Relaxed surfaces of MgCaTe2 (P-3m1)

Miller indices refer to the conventional cell with roughly a = 4.3 Å, c = 7.1 Å. A slab's termination, or an adsorbate's site, needn't be the most stable one. Unless it was free, the lattice is the bulk crystal's, which may come from another functional.

A (10-11) slab (10 Ca, 10 Mg and 20 Te atoms), relaxed in r2SCAN+rVV10:
40
Lattice="8.4089 0 0 -2.1988 8.314 0 0 0 31.5709" pbc="T T F"
Mg 5.996 8.229 8.635
Te 4.761 3.478 8.89
Te 3.465 7.605 8.853
Ca 2.09 4.903 9.204
Ca 3.111 0.93 9.328
Te 0.34 2.416 9.335
Te -0.607 6.422 9.328
Mg 6.111 1.784 10.789
Mg 5.096 5.619 10.777
Te 3.685 0.986 12.346
Te 2.563 5.119 12.283
Ca 0.89 2.445 12.483
Ca -0.199 6.636 12.46
Te 5.413 8.093 12.591
Te 6.559 3.965 12.73
Mg 2.923 7.426 14.119
Mg 4.004 3.3 14.16
Te 1.467 2.618 15.578
Te 0.381 6.769 15.571
Ca 6.016 8.26 15.73
Ca 7.117 4.109 15.841
Te 5.456 1.437 15.993
Te 4.344 5.6 16
Mg 2.919 0.754 17.41
Mg 1.802 4.943 17.451
Te 0.364 0.09 18.841
Te -0.688 4.276 18.98
Ca 6.033 1.61 19.088
Ca 4.923 5.733 19.111
Te 3.238 3.069 19.225
Te 2.161 7.25 19.288
Mg 0.812 2.271 20.782
Mg -0.372 6.75 20.794
Te 6.583 1.639 22.235
Ca 3.813 3.124 22.243
Te 5.331 5.947 22.243
Ca 2.634 7.466 22.367
Te 2.162 0.577 22.681
Te 1.259 4.764 22.718
Mg 7.138 4.14 22.936

A (10-11) slab (5 Ca, 5 Mg and 10 Te atoms), relaxed in r2SCAN+rVV10 with the first 8 atoms held:
20
Lattice="4.2999 0 0 2.15 8.1294 0 0 0 30.1258" pbc="T T F"
Mg 4.3 3.012 12.685
Te 4.3 0.397 14.13
Ca 4.3 6.224 14.34
Te 2.15 3.922 14.55
Mg 2.15 1.306 15.995
Te 4.3 6.82 17.441
Ca 2.15 4.518 17.651
Te 4.3 2.216 17.861
Te 4.3 3.68 7.567
Ca 2.15 1.445 7.809
Te 2.15 7.31 7.928
Mg 2.15 4.693 9.225
Te 2.15 2.087 10.92
Ca 2.15 7.892 10.963
Te 4.3 5.613 11.314
Mg 2.15 7.775 19.192
Ca 4.3 2.707 20.891
Te 2.15 5.004 20.876
Te 2.15 0.542 21.216
Mg 4.3 6.186 22.341

A (10-10) slab (4 Ca, 4 Mg and 8 Te atoms), relaxed in r2SCAN+rVV10:
16
Lattice="4.2999 0 0 0 7.2263 0 0 0 28.6741" pbc="T T F"
Te 0 5.709 7.537
Ca 2.15 3.813 8.714
Mg 2.15 7.089 8.904
Te 0 1.755 9.865
Te 2.15 5.576 11.344
Mg 0 0.023 12.47
Ca 0 3.609 12.47
Te 2.15 1.667 13.685
Te 0 5.559 14.989
Ca 2.15 3.617 16.204
Mg 2.15 7.204 16.204
Te 0 1.65 17.33
Te 2.15 5.471 18.809
Mg 0 0.137 19.77
Ca 0 3.413 19.96
Te 2.15 1.518 21.137

A (10-12) slab (6 Ca, 6 Mg and 12 Te atoms), relaxed in r2SCAN+rVV10:
24
Lattice="4.2999 0 0 0 10.3773 0 0 0 29.0564" pbc="T T F"
Te 2.15 0.12 7.526
Ca 0 2.31 8.02
Te 2.15 4.814 8.376
Mg 2.15 7.728 8.375
Te 0 7.962 10.187
Mg 0 5.002 10.494
Ca 2.15 10.303 10.632
Te 0 2.135 11.166
Te 2.15 5.29 12.657
Mg 2.15 2.383 13.251
Ca 0 7.502 13.284
Te 2.15 9.796 13.751
Te 0 2.628 15.306
Ca 2.15 4.922 15.772
Mg 0 10.041 15.805
Te 0 7.134 16.399
Te 2.15 10.289 17.89
Ca 0 2.121 18.424
Mg 2.15 7.421 18.563
Te 2.15 4.462 18.869
Mg 0 4.696 20.682
Te 0 7.61 20.68
Ca 2.15 10.113 21.036
Te 0 1.927 21.531

A (20-21) slab (14 Ca, 14 Mg and 28 Te atoms), relaxed in r2SCAN+rVV10:
56
Lattice="8.5998 0 0 2.15 14.9247 0 0 0 27.6412" pbc="T T F"
Te 2.14 5.823 7.735
Te 6.458 5.84 7.739
Ca 4.303 3.693 8.339
Ca 8.594 3.685 8.472
Mg 8.591 0.098 8.642
Te 2.242 1.457 9.009
Te 6.355 1.47 9.05
Mg 4.29 6.776 9.42
Mg 8.609 6.795 9.428
Te 6.454 12.665 9.434
Te 2.151 12.522 9.479
Ca 4.395 10.577 10.296
Ca 8.508 10.576 10.302
Te 2.155 8.399 10.817
Te 6.447 8.318 10.878
Mg 4.46 13.96 11.039
Mg 8.44 13.961 11.057
Te 4.301 4.708 11.384
Te 8.598 4.75 11.429
Ca 2.132 2.534 11.987
Ca 6.467 2.548 12.044
Te 8.599 0.331 12.637
Te 4.297 0.397 12.74
Mg 2.163 6.06 12.909
Mg 6.437 6.04 12.962
Te 4.312 11.765 13.16
Te 8.588 11.761 13.16
Ca 2.148 9.578 13.792
Ca 6.452 9.557 13.849
Te 4.288 7.371 14.481
Te 8.612 7.374 14.481
Mg 2.163 13.095 14.679
Mg 6.436 13.076 14.732
Te 2.153 3.813 14.901
Te 6.45 3.879 15.004
Ca 8.583 1.662 15.597
Ca 4.318 1.676 15.654
Te 8.601 14.385 16.212
Te 4.299 14.428 16.257
Mg 4.14 5.175 16.602
Mg 8.76 5.174 16.584
Te 6.445 10.737 16.824
Te 2.153 10.817 16.763
Ca 4.205 8.558 17.345
Ca 8.692 8.559 17.339
Te 2.146 6.47 18.207
Te 6.449 6.613 18.162
Mg 8.59 12.34 18.213
Mg 4.309 12.359 18.221
Te 8.694 2.741 18.592
Te 4.208 2.753 18.633
Mg 6.459 4.113 18.999
Ca 6.455 0.525 19.169
Ca 2.147 0.517 19.302
Te 2.142 13.295 19.902
Te 6.46 13.313 19.907

A (01-12) slab (6 Ca, 6 Mg and 12 Te atoms), relaxed in r2SCAN+rVV10:
24
Lattice="4.2999 0 0 0 10.3773 0 0 0 28.6437" pbc="T T F"
Te 2.15 2.075 7.467
Mg 0 0.25 8.011
Ca 2.15 5.154 8.002
Te 2.15 8.306 8.029
Te 0 4.714 10.097
Mg 2.15 2.544 10.338
Ca 0 7.882 10.332
Te 0 0.59 10.871
Te 2.15 7.401 12.665
Ca 2.15 0.145 13.104
Mg 0 5.4 13.056
Te 2.15 3.315 13.287
Te 0 10.048 15.357
Ca 0 2.84 15.54
Mg 2.15 7.963 15.587
Te 0 5.962 15.979
Te 2.15 2.396 17.773
Mg 0 0.442 18.306
Ca 2.15 5.481 18.312
Te 2.15 8.649 18.547
Mg 2.15 2.735 20.633
Te 0 5.057 20.614
Ca 0 8.209 20.642
Te 0 0.91 21.177

A (01-11) slab (10 Ca, 10 Mg and 20 Te atoms), relaxed in r2SCAN+rVV10:
40
Lattice="8.4089 0 0 2.1988 8.314 0 0 0 31.5709" pbc="T T F"
Ca 5.476 7.439 7.888
Te 7.154 2.547 8.715
Te 8.196 6.729 8.779
Te 2.613 1.586 9.394
Mg 1.098 4.065 9.354
Te 3.551 5.727 9.361
Mg 0.08 0.115 9.485
Ca 5.394 0.882 10.744
Ca 6.415 4.878 10.704
Te 9.206 4.238 12.193
Te 8.09 0.091 12.265
Mg 3.331 5.809 12.441
Mg 2.244 1.615 12.463
Te 5.857 7.334 12.743
Te 4.731 3.202 12.786
Ca 8.581 6.606 14.146
Ca 7.498 2.487 14.167
Te 1.889 1.73 15.445
Te 2.987 5.879 15.431
Mg 5.496 7.441 15.745
Mg 4.399 3.286 15.826
Te 5.806 0.683 16.126
Te 6.908 4.847 16.14
Ca 1.313 4.121 17.425
Ca 2.396 8.239 17.404
Te 4.038 3.392 18.828
Te 5.164 7.525 18.785
Mg 5.452 0.798 19.108
Mg 6.564 4.918 19.13
Te 8.014 2.322 19.306
Te 9.098 6.488 19.378
Ca 2.302 1.531 20.827
Ca 3.479 5.848 20.867
Mg 7.616 2.297 22.086
Te 5.083 0.827 22.177
Te 6.343 5 22.21
Mg 8.796 6.661 22.217
Te 1.699 3.998 22.792
Te 2.74 8.179 22.856
Ca 4.419 3.288 23.683

A (11-20) slab (7 Ca, 7 Mg and 14 Te atoms), relaxed in r2SCAN+rVV10:
28
Lattice="7.2263 0 0 0 7.4477 0 0 0 27.9197" pbc="T T F"
Te 5.637 2.252 7.35
Te 1.589 5.195 7.35
Ca 3.613 0 7.72
Mg 0 0 8.048
Mg 0 3.724 9.407
Ca 3.613 3.724 9.443
Te 1.728 1.339 9.762
Te 5.498 6.109 9.762
Te 5.559 2.476 11.765
Te 1.668 4.971 11.765
Mg 0 0 11.885
Ca 3.613 0 11.888
Te 1.65 1.262 13.96
Mg 0 3.724 13.96
Ca 3.613 3.724 13.96
Te 5.577 6.186 13.96
Mg 0 0 16.035
Ca 3.613 0 16.032
Te 5.559 2.476 16.154
Te 1.668 4.971 16.154
Te 1.728 1.339 18.158
Te 5.498 6.109 18.158
Mg 0 3.724 18.513
Ca 3.613 3.724 18.477
Mg 0 0 19.872
Ca 3.613 0 20.2
Te 5.637 2.252 20.57
Te 1.589 5.195 20.57
